Relaxed structures: CuSn with Ag on 2 of 10 Cu sites

The cell and atoms relaxed within their starting symmetry. The learned potential PET-MAD chose the sites of any additives.

The crystal (Ag2Cu8Sn10), relaxed in r2SCAN:
{"group": "P-1", "cell": {"a": 6.627, "b": 7.252, "c": 8.884, "alpha": 65.98, "beta": 89.84, "gamma": 89.9}, "sites": [["Ag", "2i", 0.0976, 0.2987, 0.4019], ["Cu", "1a", 0, 0, 0], ["Cu", "1e", 0.5, 0.5, 0], ["Cu", "2i", 0.2062, 0.6033, 0.8069], ["Cu", "2i", 0.2955, 0.9003, 0.2015], ["Cu", "2i", 0.4031, 0.1982, 0.6085], ["Sn", "2i", 0.0613, 0.3056, 0.7176], ["Sn", "2i", 0.1491, 0.2831, 0.0904], ["Sn", "2i", 0.2731, 0.9092, 0.5067], ["Sn", "2i", 0.3544, 0.8822, 0.9042], ["Sn", "2i", 0.4605, 0.5211, 0.2981]]}
